Relaxed structures from a DFT study of these cases:
- WF6 adsorbed on bare TiN(100)
- the reaction WF6 → WF5* + F* on bare TiN(100)

They can include metastable forms and reference structures, such as a clean host or a free molecule. Learned potentials proposed many of the starting structures, and made any amorphous part.

A slab (F6N52Ti52W), relaxed in r2SCAN+rVV10 with the first 52 atoms held:
111
Lattice="10.77 0 0 0 10.77 0 0 0 25" pbc="T T F"
N 0 0 6
Ti 2.071 0.414 6
N 4.142 0.828 6
Ti 6.214 1.243 6
N 8.285 1.657 6
Ti 10.356 2.071 6
N 1.657 2.485 6
Ti 3.728 2.9 6
N 5.799 3.314 6
Ti 7.87 3.728 6
N 9.942 4.142 6
Ti 1.243 4.557 6
N 3.314 4.971 6
Ti 5.385 5.385 6
N 7.456 5.799 6
Ti 9.527 6.214 6
N 0.828 6.628 6
Ti 2.9 7.042 6
N 4.971 7.456 6
Ti 7.042 7.87 6
N 9.113 8.285 6
Ti 0.414 8.699 6
N 2.485 9.113 6
Ti 4.557 9.527 6
N 6.628 9.942 6
Ti 8.699 10.356 6
Ti 0 0 8.112
N 2.071 0.414 8.112
Ti 4.142 0.828 8.112
N 6.214 1.243 8.112
Ti 8.285 1.657 8.112
N 10.356 2.071 8.112
Ti 1.657 2.485 8.112
N 3.728 2.9 8.112
Ti 5.799 3.314 8.112
N 7.87 3.728 8.112
Ti 9.942 4.142 8.112
N 1.243 4.557 8.112
Ti 3.314 4.971 8.112
N 5.385 5.385 8.112
Ti 7.456 5.799 8.112
N 9.527 6.214 8.112
Ti 0.828 6.628 8.112
N 2.9 7.042 8.112
Ti 4.971 7.456 8.112
N 7.042 7.87 8.112
Ti 9.113 8.285 8.112
N 0.414 8.699 8.112
Ti 2.485 9.113 8.112
N 4.557 9.527 8.112
Ti 6.628 9.942 8.112
N 8.699 10.356 8.112
Ti 2.055 0.391 10.209
N 4.141 0.826 10.236
Ti 6.222 1.244 10.22
N 8.289 1.652 10.237
Ti 10.357 2.057 10.221
N 1.657 2.49 10.24
Ti 3.732 2.894 10.218
N 5.799 3.313 10.234
Ti 7.868 3.727 10.22
N 9.941 4.144 10.236
Ti 1.242 4.584 10.225
N 3.312 4.974 10.243
Ti 5.377 5.384 10.218
N 7.456 5.799 10.237
Ti 9.537 6.238 10.213
Ti 2.873 7.059 10.235
N 4.969 7.454 10.243
Ti 7.057 7.874 10.221
Ti 4.535 9.519 10.227
N 6.628 9.94 10.244
Ti 8.728 10.34 10.225
N 0.823 6.625 10.261
N 9.12 8.286 10.273
N 2.488 9.117 10.262
N 0.004 10.763 10.272
Ti 0.443 8.679 10.385
Ti 4.156 0.847 12.226
Ti 8.268 1.656 12.233
Ti 1.672 2.499 12.229
Ti 5.799 3.313 12.233
Ti 9.929 4.114 12.224
Ti 3.325 4.969 12.239
Ti 7.452 5.779 12.227
Ti 4.988 7.449 12.238
Ti 6.621 9.953 12.235
N 2.081 0.455 12.282
N 9.492 6.187 12.283
N 2.937 7.019 12.326
N 8.683 10.367 12.338
Ti 10.758 0.091 12.366
N 6.215 1.247 12.381
N 10.354 2.075 12.384
N 3.732 2.9 12.381
N 7.864 3.727 12.38
N 1.248 4.526 12.36
N 5.384 5.38 12.374
Ti 0.817 6.558 12.391
N 7.038 7.866 12.387
Ti 9.024 8.272 12.368
N 0.454 8.672 12.428
Ti 2.547 9.137 12.395
N 4.59 9.539 12.362
F 0.082 10.433 14.348
F 0.284 6.51 14.386
F 9.458 8.347 14.351
W 0.754 8.477 14.449
F 2.393 9.664 14.385
F 2.244 7.48 15.082
F 0.383 8.736 16.286

A slab (F6N52Ti52W), relaxed in r2SCAN+rVV10 with the first 52 atoms held:
111
Lattice="10.77 0 0 0 10.77 0 0 0 25" pbc="T T F"
N 0 0 6
Ti 2.071 0.414 6
N 4.142 0.828 6
Ti 6.214 1.243 6
N 8.285 1.657 6
Ti 10.356 2.071 6
N 1.657 2.485 6
Ti 3.728 2.9 6
N 5.799 3.314 6
Ti 7.87 3.728 6
N 9.942 4.142 6
Ti 1.243 4.557 6
N 3.314 4.971 6
Ti 5.385 5.385 6
N 7.456 5.799 6
Ti 9.527 6.214 6
N 0.828 6.628 6
Ti 2.9 7.042 6
N 4.971 7.456 6
Ti 7.042 7.87 6
N 9.113 8.285 6
Ti 0.414 8.699 6
N 2.485 9.113 6
Ti 4.557 9.527 6
N 6.628 9.942 6
Ti 8.699 10.356 6
Ti 0 0 8.112
N 2.071 0.414 8.112
Ti 4.142 0.828 8.112
N 6.214 1.243 8.112
Ti 8.285 1.657 8.112
N 10.356 2.071 8.112
Ti 1.657 2.485 8.112
N 3.728 2.9 8.112
Ti 5.799 3.314 8.112
N 7.87 3.728 8.112
Ti 9.942 4.142 8.112
N 1.243 4.557 8.112
Ti 3.314 4.971 8.112
N 5.385 5.385 8.112
Ti 7.456 5.799 8.112
N 9.527 6.214 8.112
Ti 0.828 6.628 8.112
N 2.9 7.042 8.112
Ti 4.971 7.456 8.112
N 7.042 7.87 8.112
Ti 9.113 8.285 8.112
N 0.414 8.699 8.112
Ti 2.485 9.113 8.112
N 4.557 9.527 8.112
Ti 6.628 9.942 8.112
N 8.699 10.356 8.112
N -0.001 0 10.237
Ti 2.071 0.411 10.22
N 4.147 0.832 10.237
Ti 6.23 1.272 10.225
Ti 10.331 2.08 10.213
N 1.656 2.485 10.236
Ti 3.742 2.901 10.22
Ti 1.215 4.555 10.225
N 3.31 4.971 10.24
Ti 5.409 5.37 10.209
Ti 9.509 6.187 10.236
N 0.825 6.626 10.243
Ti 2.906 7.046 10.218
N 4.973 7.455 10.236
Ti 7.05 7.849 10.227
N 9.114 8.283 10.244
Ti 0.414 8.692 10.219
N 2.486 9.113 10.234
Ti 4.556 9.535 10.221
N 6.629 9.942 10.244
Ti 8.695 10.37 10.222
N 8.283 1.665 10.276
N 5.806 3.318 10.27
N 9.945 4.136 10.258
N 7.452 5.801 10.264
Ti 7.888 3.757 10.383
Ti 4.143 0.81 12.233
Ti 1.685 2.473 12.224
Ti 3.3 4.987 12.228
Ti 0.831 6.639 12.239
Ti 4.952 7.472 12.226
Ti 9.12 8.3 12.238
Ti 2.486 9.112 12.233
Ti 6.616 9.937 12.236
Ti 0.019 10.767 12.228
N 6.202 1.228 12.338
N 10.382 2.037 12.285
N 5.344 5.395 12.28
N 9.552 6.251 12.326
N 2.072 0.408 12.38
Ti 8.297 1.569 12.371
N 3.724 2.897 12.383
Ti 5.708 3.3 12.363
N 7.899 3.767 12.429
Ti 10.015 4.133 12.38
N 1.273 4.561 12.36
Ti 7.428 5.857 12.404
N 2.899 7.045 12.38
N 7.03 7.904 12.361
N 0.419 8.698 12.374
N 4.552 9.528 12.382
N 8.703 10.352 12.388
F 6.126 3.399 14.347
F 8.215 2.009 14.354
F 10.043 3.613 14.378
F 6.887 5.718 14.392
W 8.077 4.079 14.45
F 9.076 5.566 15.087
F 7.792 3.721 16.287

A slab (F6N52Ti52W), relaxed in r2SCAN+rVV10 with the first 52 atoms held:
111
Lattice="10.77 0 0 0 10.77 0 0 0 25" pbc="T T F"
N 0 0 6
Ti 2.071 0.414 6
N 4.142 0.828 6
Ti 6.214 1.243 6
N 8.285 1.657 6
Ti 10.356 2.071 6
N 1.657 2.485 6
Ti 3.728 2.9 6
N 5.799 3.314 6
Ti 7.87 3.728 6
N 9.942 4.142 6
Ti 1.243 4.557 6
N 3.314 4.971 6
Ti 5.385 5.385 6
N 7.456 5.799 6
Ti 9.527 6.214 6
N 0.828 6.628 6
Ti 2.9 7.042 6
N 4.971 7.456 6
Ti 7.042 7.87 6
N 9.113 8.285 6
Ti 0.414 8.699 6
N 2.485 9.113 6
Ti 4.557 9.527 6
N 6.628 9.942 6
Ti 8.699 10.356 6
Ti 0 0 8.112
N 2.071 0.414 8.112
Ti 4.142 0.828 8.112
N 6.214 1.243 8.112
Ti 8.285 1.657 8.112
N 10.356 2.071 8.112
Ti 1.657 2.485 8.112
N 3.728 2.9 8.112
Ti 5.799 3.314 8.112
N 7.87 3.728 8.112
Ti 9.942 4.142 8.112
N 1.243 4.557 8.112
Ti 3.314 4.971 8.112
N 5.385 5.385 8.112
Ti 7.456 5.799 8.112
N 9.527 6.214 8.112
Ti 0.828 6.628 8.112
N 2.9 7.042 8.112
Ti 4.971 7.456 8.112
N 7.042 7.87 8.112
Ti 9.113 8.285 8.112
N 0.414 8.699 8.112
Ti 2.485 9.113 8.112
N 4.557 9.527 8.112
Ti 6.628 9.942 8.112
N 8.699 10.356 8.112
N -0.001 -0.001 10.244
Ti 2.072 0.406 10.221
N 4.142 0.829 10.234
Ti 6.213 1.251 10.218
N 8.283 1.659 10.243
Ti 10.348 2.092 10.227
N 1.655 2.487 10.236
Ti 3.723 2.895 10.218
N 5.803 3.315 10.243
Ti 7.888 3.755 10.236
Ti 1.219 4.573 10.209
N 3.318 4.971 10.24
Ti 5.412 5.386 10.225
Ti 2.885 7.041 10.221
N 4.972 7.457 10.236
Ti 7.067 7.861 10.213
Ti 0.399 8.67 10.225
N 2.481 9.109 10.237
Ti 4.557 9.53 10.22
N 6.628 9.942 10.237
Ti 8.703 10.341 10.222
N 9.946 4.14 10.263
N 7.453 5.805 10.26
N 0.821 6.624 10.272
N 9.115 8.277 10.274
Ti 9.508 6.185 10.385
Ti 0.012 0.006 12.236
Ti 4.142 0.829 12.233
Ti 8.278 1.641 12.238
Ti 1.676 2.471 12.226
Ti 5.798 3.302 12.239
Ti 3.327 4.955 12.228
Ti 4.943 7.468 12.224
Ti 2.485 9.131 12.233
Ti 6.609 9.945 12.227
N 7.847 3.69 12.326
N 1.283 4.546 12.282
N 7.016 7.905 12.284
N 0.426 8.714 12.338
N 2.076 0.413 12.382
N 6.209 1.243 12.374
N 10.368 2.038 12.361
N 3.729 2.896 12.38
Ti 9.969 4.081 12.396
N 5.355 5.38 12.36
Ti 7.385 5.811 12.388
N 9.5 6.173 12.43
Ti 0.919 6.641 12.366
N 2.904 7.044 12.384
Ti 9.101 8.373 12.369
N 4.556 9.534 12.38
N 8.695 10.36 12.387
F 0.494 6.546 14.349
F 10.496 4.233 14.388
F 7.342 6.34 14.385
F 9.177 7.939 14.352
W 9.308 5.872 14.451
F 8.311 4.382 15.084
F 9.574 6.241 16.288

A slab (F6N52Ti52W), relaxed in r2SCAN+rVV10 with the first 52 atoms held:
111
Lattice="10.77 0 0 0 10.77 0 0 0 25" pbc="T T F"
N 0 0 6
Ti 2.071 0.414 6
N 4.142 0.828 6
Ti 6.214 1.243 6
N 8.285 1.657 6
Ti 10.356 2.071 6
N 1.657 2.485 6
Ti 3.728 2.9 6
N 5.799 3.314 6
Ti 7.87 3.728 6
N 9.942 4.142 6
Ti 1.243 4.557 6
N 3.314 4.971 6
Ti 5.385 5.385 6
N 7.456 5.799 6
Ti 9.527 6.214 6
N 0.828 6.628 6
Ti 2.9 7.042 6
N 4.971 7.456 6
Ti 7.042 7.87 6
N 9.113 8.285 6
Ti 0.414 8.699 6
N 2.485 9.113 6
Ti 4.557 9.527 6
N 6.628 9.942 6
Ti 8.699 10.356 6
Ti 0 0 8.112
N 2.071 0.414 8.112
Ti 4.142 0.828 8.112
N 6.214 1.243 8.112
Ti 8.285 1.657 8.112
N 10.356 2.071 8.112
Ti 1.657 2.485 8.112
N 3.728 2.9 8.112
Ti 5.799 3.314 8.112
N 7.87 3.728 8.112
Ti 9.942 4.142 8.112
N 1.243 4.557 8.112
Ti 3.314 4.971 8.112
N 5.385 5.385 8.112
Ti 7.456 5.799 8.112
N 9.527 6.214 8.112
Ti 0.828 6.628 8.112
N 2.9 7.042 8.112
Ti 4.971 7.456 8.112
N 7.042 7.87 8.112
Ti 9.113 8.285 8.112
N 0.414 8.699 8.112
Ti 2.485 9.113 8.112
N 4.557 9.527 8.112
Ti 6.628 9.942 8.112
N 8.699 10.356 8.112
N 0 0 10.237
Ti 2.072 0.411 10.22
N 4.147 0.832 10.237
Ti 6.229 1.272 10.225
Ti 10.331 2.081 10.212
N 1.656 2.485 10.236
Ti 3.742 2.9 10.222
Ti 1.216 4.556 10.224
N 3.31 4.97 10.241
Ti 5.408 5.369 10.21
Ti 9.511 6.186 10.236
N 0.825 6.626 10.243
Ti 2.905 7.046 10.219
N 4.973 7.455 10.236
Ti 7.05 7.85 10.227
N 9.115 8.283 10.243
Ti 0.415 8.69 10.218
N 2.486 9.113 10.234
Ti 4.555 9.536 10.22
N 6.629 9.943 10.244
Ti 8.695 10.371 10.221
N 8.283 1.664 10.272
N 5.807 3.318 10.273
N 9.944 4.136 10.263
N 7.452 5.802 10.26
Ti 7.891 3.755 10.384
Ti 4.142 0.811 12.233
Ti 1.685 2.473 12.224
Ti 3.302 4.986 12.23
Ti 0.831 6.639 12.239
Ti 4.952 7.47 12.226
Ti 9.12 8.301 12.238
Ti 2.485 9.113 12.233
Ti 6.616 9.935 12.235
Ti 0.02 10.766 12.227
N 6.202 1.227 12.338
N 10.382 2.036 12.282
N 5.346 5.396 12.283
N 9.55 6.252 12.326
N 2.072 0.408 12.381
Ti 8.298 1.568 12.366
N 3.724 2.897 12.386
Ti 5.709 3.299 12.368
N 7.897 3.769 12.429
Ti 10.01 4.129 12.398
N 1.273 4.562 12.359
Ti 7.43 5.864 12.387
N 2.899 7.045 12.381
N 7.03 7.903 12.361
N 0.419 8.698 12.374
N 4.552 9.528 12.381
N 8.703 10.351 12.386
F 8.229 1.998 14.35
F 6.144 3.392 14.35
F 10.071 3.592 14.389
F 6.918 5.7 14.381
W 8.103 4.062 14.451
F 9.097 5.553 15.085
F 7.858 3.679 16.288

A slab (F6N52Ti52W), relaxed in r2SCAN+rVV10 with the first 52 atoms held:
111
Lattice="10.77 0 0 0 10.77 0 0 0 25" pbc="T T F"
N 0 0 6
Ti 2.071 0.414 6
N 4.142 0.828 6
Ti 6.214 1.243 6
N 8.285 1.657 6
Ti 10.356 2.071 6
N 1.657 2.485 6
Ti 3.728 2.9 6
N 5.799 3.314 6
Ti 7.87 3.728 6
N 9.942 4.142 6
Ti 1.243 4.557 6
N 3.314 4.971 6
Ti 5.385 5.385 6
N 7.456 5.799 6
Ti 9.527 6.214 6
N 0.828 6.628 6
Ti 2.9 7.042 6
N 4.971 7.456 6
Ti 7.042 7.87 6
N 9.113 8.285 6
Ti 0.414 8.699 6
N 2.485 9.113 6
Ti 4.557 9.527 6
N 6.628 9.942 6
Ti 8.699 10.356 6
Ti 0 0 8.112
N 2.071 0.414 8.112
Ti 4.142 0.828 8.112
N 6.214 1.243 8.112
Ti 8.285 1.657 8.112
N 10.356 2.071 8.112
Ti 1.657 2.485 8.112
N 3.728 2.9 8.112
Ti 5.799 3.314 8.112
N 7.87 3.728 8.112
Ti 9.942 4.142 8.112
N 1.243 4.557 8.112
Ti 3.314 4.971 8.112
N 5.385 5.385 8.112
Ti 7.456 5.799 8.112
N 9.527 6.214 8.112
Ti 0.828 6.628 8.112
N 2.9 7.042 8.112
Ti 4.971 7.456 8.112
N 7.042 7.87 8.112
Ti 9.113 8.285 8.112
N 0.414 8.699 8.112
Ti 2.485 9.113 8.112
N 4.557 9.527 8.112
Ti 6.628 9.942 8.112
N 8.699 10.356 8.112
Ti 2.071 0.41 10.227
N 4.142 0.827 10.241
Ti 6.214 1.243 10.229
N 8.286 1.656 10.242
Ti 10.356 2.071 10.226
N 1.655 2.487 10.242
Ti 3.726 2.899 10.228
N 5.799 3.315 10.241
Ti 7.87 3.733 10.227
N 9.941 4.146 10.245
Ti 1.24 4.569 10.23
N 3.313 4.971 10.242
Ti 5.383 5.386 10.227
N 7.459 5.801 10.245
Ti 9.538 6.23 10.231
Ti 2.883 7.04 10.228
N 4.971 7.456 10.243
Ti 7.058 7.872 10.227
Ti 0.404 8.682 10.232
N 2.483 9.111 10.245
Ti 4.559 9.526 10.226
N 6.63 9.941 10.242
Ti 8.703 10.344 10.229
N 0.001 10.766 10.245
N 0.827 6.627 10.254
N 9.114 8.285 10.253
Ti 0 -0.001 12.242
Ti 4.142 0.827 12.239
Ti 8.286 1.66 12.237
Ti 1.656 2.482 12.237
Ti 5.799 3.315 12.239
Ti 9.941 4.143 12.242
Ti 3.313 4.971 12.239
Ti 7.456 5.799 12.242
Ti 4.971 7.456 12.235
Ti 2.486 9.113 12.241
Ti 6.629 9.941 12.239
N 9.518 6.2 12.337
Ti 0.832 6.625 12.337
Ti 9.108 8.287 12.336
N 0.424 8.713 12.34
N 2.073 0.415 12.384
N 6.213 1.244 12.387
N 10.356 2.071 12.384
N 3.729 2.898 12.386
N 7.869 3.728 12.383
N 1.246 4.543 12.365
N 5.384 5.384 12.385
N 2.912 7.043 12.365
N 7.029 7.869 12.365
N 4.557 9.528 12.384
N 8.696 10.369 12.366
F 0.759 6.665 14.415
F 9.171 8.24 14.411
F 9.31 5.896 15.531
F 0.584 8.957 15.627
W 10.327 7.424 15.815
F 0.64 6.656 17.124
F 9.189 8.139 17.107

A slab (F6N52Ti52W), relaxed in r2SCAN+rVV10 with the first 52 atoms held:
111
Lattice="10.77 0 0 0 10.77 0 0 0 25" pbc="T T F"
N 0 0 6
Ti 2.071 0.414 6
N 4.142 0.828 6
Ti 6.214 1.243 6
N 8.285 1.657 6
Ti 10.356 2.071 6
N 1.657 2.485 6
Ti 3.728 2.9 6
N 5.799 3.314 6
Ti 7.87 3.728 6
N 9.942 4.142 6
Ti 1.243 4.557 6
N 3.314 4.971 6
Ti 5.385 5.385 6
N 7.456 5.799 6
Ti 9.527 6.214 6
N 0.828 6.628 6
Ti 2.9 7.042 6
N 4.971 7.456 6
Ti 7.042 7.87 6
N 9.113 8.285 6
Ti 0.414 8.699 6
N 2.485 9.113 6
Ti 4.557 9.527 6
N 6.628 9.942 6
Ti 8.699 10.356 6
Ti 0 0 8.112
N 2.071 0.414 8.112
Ti 4.142 0.828 8.112
N 6.214 1.243 8.112
Ti 8.285 1.657 8.112
N 10.356 2.071 8.112
Ti 1.657 2.485 8.112
N 3.728 2.9 8.112
Ti 5.799 3.314 8.112
N 7.87 3.728 8.112
Ti 9.942 4.142 8.112
N 1.243 4.557 8.112
Ti 3.314 4.971 8.112
N 5.385 5.385 8.112
Ti 7.456 5.799 8.112
N 9.527 6.214 8.112
Ti 0.828 6.628 8.112
N 2.9 7.042 8.112
Ti 4.971 7.456 8.112
N 7.042 7.87 8.112
Ti 9.113 8.285 8.112
N 0.414 8.699 8.112
Ti 2.485 9.113 8.112
N 4.557 9.527 8.112
Ti 6.628 9.942 8.112
N 8.699 10.356 8.112
N 10.768 0.001 10.245
Ti 2.069 0.414 10.229
N 4.143 0.829 10.241
Ti 6.217 1.245 10.227
N 8.286 1.657 10.246
Ti 10.351 2.082 10.234
N 1.653 2.485 10.243
Ti 3.724 2.9 10.226
N 5.802 3.315 10.242
Ti 7.884 3.743 10.234
Ti 1.223 4.552 10.228
N 3.312 4.971 10.24
Ti 5.399 5.387 10.225
N 7.456 5.799 10.245
Ti 9.515 6.211 10.22
N 0.826 6.627 10.237
Ti 2.9 7.042 10.222
N 4.975 7.457 10.241
Ti 7.061 7.863 10.234
Ti 0.398 8.695 10.229
N 2.483 9.112 10.241
Ti 4.562 9.529 10.226
N 6.631 9.94 10.245
Ti 8.702 10.343 10.232
N 9.94 4.145 10.263
N 9.114 8.281 10.264
Ti 4.143 0.829 12.237
Ti 8.285 1.661 12.243
Ti 1.653 2.489 12.242
Ti 5.798 3.313 12.236
Ti 3.316 4.972 12.233
Ti 0.841 6.629 12.227
Ti 4.967 7.457 12.236
Ti 2.486 9.112 12.235
Ti 6.632 9.939 12.242
Ti 10.769 10.766 12.242
Ti 7.436 5.796 12.308
N 9.535 6.215 12.279
N 2.073 0.414 12.386
N 6.211 1.242 12.384
N 10.357 2.068 12.386
N 3.726 2.899 12.385
N 7.859 3.713 12.352
Ti 9.941 4.147 12.355
N 1.256 4.561 12.362
N 5.372 5.382 12.366
N 2.902 7.043 12.38
N 7.026 7.88 12.351
Ti 9.117 8.28 12.356
N 0.43 8.701 12.364
N 4.556 9.529 12.384
N 8.699 10.358 12.385
F 9.883 4.589 14.392
F 7.519 5.812 14.427
F 9.231 7.851 14.391
W 9.135 6.136 15.483
F 0.115 6.486 15.9
F 8.629 4.691 16.552
F 8.111 7.274 16.551

A slab (F6N52Ti52W, net moment 1 μB), relaxed in r2SCAN+rVV10 with the first 52 atoms held:
111
Lattice="10.77 0 0 0 10.77 0 0 0 25" pbc="T T F"
N 0 0 6
Ti 2.071 0.414 6
N 4.142 0.828 6
Ti 6.214 1.243 6
N 8.285 1.657 6
Ti 10.356 2.071 6
N 1.657 2.485 6
Ti 3.728 2.9 6
N 5.799 3.314 6
Ti 7.87 3.728 6
N 9.942 4.142 6
Ti 1.243 4.557 6
N 3.314 4.971 6
Ti 5.385 5.385 6
N 7.456 5.799 6
Ti 9.527 6.214 6
N 0.828 6.628 6
Ti 2.9 7.042 6
N 4.971 7.456 6
Ti 7.042 7.87 6
N 9.113 8.285 6
Ti 0.414 8.699 6
N 2.485 9.113 6
Ti 4.557 9.527 6
N 6.628 9.942 6
Ti 8.699 10.356 6
Ti 0 0 8.112
N 2.071 0.414 8.112
Ti 4.142 0.828 8.112
N 6.214 1.243 8.112
Ti 8.285 1.657 8.112
N 10.356 2.071 8.112
Ti 1.657 2.485 8.112
N 3.728 2.9 8.112
Ti 5.799 3.314 8.112
N 7.87 3.728 8.112
Ti 9.942 4.142 8.112
N 1.243 4.557 8.112
Ti 3.314 4.971 8.112
N 5.385 5.385 8.112
Ti 7.456 5.799 8.112
N 9.527 6.214 8.112
Ti 0.828 6.628 8.112
N 2.9 7.042 8.112
Ti 4.971 7.456 8.112
N 7.042 7.87 8.112
Ti 9.113 8.285 8.112
N 0.414 8.699 8.112
Ti 2.485 9.113 8.112
N 4.557 9.527 8.112
Ti 6.628 9.942 8.112
N 8.699 10.356 8.112
N 0.001 0 10.242
Ti 2.076 0.414 10.222
N 4.141 0.835 10.237
Ti 6.208 1.247 10.223
N 8.283 1.659 10.241
Ti 10.352 2.095 10.225
N 1.655 2.49 10.24
Ti 3.718 2.929 10.213
N 5.801 3.315 10.24
Ti 7.877 3.756 10.216
Ti 1.249 4.576 10.227
Ti 5.376 5.382 10.228
Ti 2.891 7.01 10.217
N 4.972 7.455 10.244
Ti 7.066 7.852 10.22
Ti 0.405 8.673 10.22
N 2.484 9.105 10.242
Ti 4.559 9.523 10.223
N 6.629 9.936 10.238
Ti 8.701 10.336 10.223
N 9.945 4.142 10.259
N 3.314 4.971 10.265
N 7.448 5.798 10.255
N 0.831 6.627 10.257
N 9.115 8.285 10.255
Ti 9.526 6.208 10.388
Ti 0.01 0.015 12.23
Ti 4.146 0.818 12.23
Ti 8.273 1.642 12.229
Ti 1.673 2.484 12.231
Ti 5.792 3.302 12.231
Ti 4.955 7.46 12.233
Ti 2.488 9.138 12.229
Ti 6.611 9.946 12.231
N 3.732 2.885 12.341
N 7.859 3.706 12.334
N 1.256 4.543 12.319
N 5.375 5.38 12.329
N 2.914 7.054 12.339
N 7.022 7.883 12.336
N 0.428 8.721 12.335
N 2.076 0.416 12.381
N 6.208 1.242 12.38
N 10.36 2.053 12.363
Ti 9.937 4.069 12.37
Ti 7.409 5.795 12.369
N 9.533 6.215 12.38
Ti 0.902 6.632 12.364
Ti 9.102 8.356 12.364
N 4.555 9.53 12.382
N 8.693 10.374 12.363
Ti 3.334 4.956 12.569
F 9.906 4.22 14.429
F 3.344 4.939 14.356
F 7.513 5.799 14.434
W 9.501 6.208 14.393
F 0.713 6.629 14.416
F 9.12 8.2 14.427
F 9.504 6.213 16.272
